Relaxed surfaces of C15Hf30SbBr29Au (Cm)

Miller indices refer to the conventional cell with roughly a = 18.0 Å, b = 17.4 Å, c = 11.0 Å, beta = 90.1°. A slab's termination, or an adsorbate's site, needn't be the most stable one. Unless it was free, the lattice is the bulk crystal's, which may come from another functional.

A (001) slab (1 Au, 29 Br, 15 C, 30 Hf and 1 Sb atoms), relaxed in r2SCAN with the first 30 atoms held:
76
Lattice="12.5207 0 0 -0.4776 12.5116 0 0 0 23.685" pbc="T T F"
C 12.274 0.238 10.578
C 8.885 1.078 10.58
C 5.508 1.911 10.589
C 2.148 2.747 10.589
C 11.305 3.592 10.58
C 7.924 4.425 10.602
C 4.556 5.25 10.592
C 1.189 6.092 10.585
C 10.344 6.935 10.589
C 6.97 7.758 10.592
C 3.604 8.583 10.583
C 0.231 9.424 10.584
C 9.38 10.261 10.589
C 6.001 11.091 10.585
C 2.635 11.921 10.584
Hf 1.659 0.799 11.733
Hf 4.072 3.303 11.737
Hf 0.706 4.147 11.739
Hf 6.482 5.812 11.745
Hf 3.114 6.644 11.732
Hf -0.254 7.479 11.732
Hf 8.898 8.317 11.737
Hf 5.523 9.146 11.732
Hf 2.157 9.976 11.726
Hf 11.308 10.823 11.733
Hf 7.926 11.648 11.739
Hf 4.56 12.481 11.732
Hf 10.803 1.654 11.751
Hf 7.456 2.469 11.784
Hf 9.861 4.966 11.784
Br 1.663 0.805 7.506
Br 10.81 1.647 7.524
Br 7.449 2.476 7.53
Br 4.079 3.305 7.52
Br 0.704 4.143 7.517
Br 9.853 4.974 7.53
Br 6.491 5.804 7.525
Br 3.12 6.638 7.516
Br -0.257 7.479 7.513
Br 8.896 8.309 7.52
Br 5.529 9.141 7.516
Br 2.158 9.974 7.503
Br 11.302 10.819 7.506
Br 7.93 11.65 7.517
Br 4.56 12.483 7.513
Hf 6.961 0.53 9.448
Hf 3.575 1.352 9.443
Hf 0.223 2.193 9.445
Hf 2.629 4.693 9.448
Hf 11.779 5.535 9.448
Hf 5.047 7.194 9.449
Hf 1.673 8.032 9.44
Hf 10.828 8.888 9.443
Hf 7.454 9.705 9.448
Hf 4.081 10.533 9.44
Hf 0.721 11.358 9.436
Hf 9.86 12.205 9.445
Hf 9.367 3.036 9.475
Hf 6.003 3.858 9.457
Hf 8.416 6.366 9.457
Br 0.27 2.184 13.647
Br 9.871 12.158 13.647
Br 6.924 0.483 13.66
Br 3.597 1.353 13.66
Br 5.944 3.881 13.66
Br 2.622 4.705 13.661
Br 11.824 5.574 13.66
Br 8.392 6.424 13.66
Br 5.033 7.208 13.663
Br 1.681 8.044 13.657
Br 10.828 8.865 13.66
Br 7.442 9.712 13.661
Br 4.069 10.525 13.657
Br 0.714 11.364 13.657
Sb 9.371 3.032 13.781
Au 9.551 2.858 16.273

A (001) slab (1 Au, 29 Br, 15 C, 30 Hf and 1 Sb atoms), relaxed in r2SCAN with the first 30 atoms held:
76
Lattice="12.5207 0 0 -0.4776 12.5116 0 0 0 23.643" pbc="T T F"
Hf 6.963 0.53 11.799
Hf 3.578 1.352 11.794
Hf 0.243 2.201 11.805
Hf 9.361 3.042 11.832
Hf 6.003 3.857 11.809
Hf 2.631 4.694 11.798
Hf 11.779 5.534 11.799
Hf 8.418 6.366 11.809
Hf 5.048 7.193 11.798
Hf 1.676 8.031 11.791
Hf 10.829 8.884 11.794
Hf 7.453 9.703 11.798
Hf 4.082 10.531 11.791
Hf 0.72 11.359 11.788
Hf 9.853 12.185 11.805
C 12.274 0.238 12.928
C 8.885 1.078 12.93
C 5.508 1.911 12.939
C 2.148 2.747 12.939
C 11.305 3.592 12.93
C 4.556 5.25 12.942
C 1.189 6.092 12.935
C 10.344 6.935 12.939
C 6.97 7.758 12.942
C 3.604 8.583 12.934
C 0.231 9.424 12.934
C 9.38 10.261 12.939
C 6.001 11.091 12.935
C 2.635 11.921 12.934
C 7.924 4.425 12.952
Au 9.424 2.981 7.258
Br 1.664 0.803 9.866
Br 10.811 1.646 9.91
Br 7.456 2.476 9.898
Br 4.083 3.303 9.878
Br 0.706 4.14 9.876
Br 9.854 4.966 9.898
Br 6.495 5.8 9.884
Br 3.122 6.637 9.871
Br -0.256 7.475 9.87
Br 8.899 8.306 9.878
Br 5.53 9.138 9.871
Br 2.159 9.973 9.856
Br 11.304 10.818 9.866
Br 7.933 11.648 9.876
Br 4.564 12.482 9.87
Hf 1.659 0.8 14.094
Hf 4.084 3.3 14.096
Hf 0.708 4.145 14.1
Hf 6.484 5.811 14.106
Hf 3.114 6.644 14.088
Hf -0.26 7.472 14.09
Hf 8.901 8.305 14.096
Hf 5.523 9.146 14.088
Hf 2.156 9.976 14.082
Hf 11.307 10.823 14.094
Hf 7.928 11.646 14.1
Hf 4.566 12.486 14.09
Hf 10.773 1.682 14.15
Hf 7.506 2.489 14.164
Hf 9.842 4.916 14.164
Br 6.935 0.487 16.012
Br 3.602 1.356 16.015
Br 0.27 2.19 16.006
Br 5.956 3.884 16.016
Br 2.628 4.707 16.016
Br 11.821 5.563 16.012
Br 8.389 6.411 16.016
Br 5.031 7.209 16.017
Br 1.679 8.043 16.012
Br 10.826 8.861 16.015
Br 7.44 9.706 16.016
Br 4.07 10.527 16.012
Br 0.713 11.366 16.013
Br 9.865 12.158 16.006
Sb 9.375 3.028 16.278
